Relaxed crystal structures

Mn2Al (Fd-3m), relaxed in PBEsol:
{"group": "Fd-3m", "origin": 2, "cell": {"a": 6.558}, "sites": [["Al", "8a", 0.125, 0.125, 0.125], ["Mn", "16d", 0.5, 0.5, 0.5]]}

Mn2Al (I4/mmm), relaxed in OFR2:
{"group": "I4/mmm", "cell": {"a": 2.764, "c": 8.821}, "sites": [["Al", "2a", 0, 0, 0], ["Mn", "4e", 0, 0, 0.3228]]}
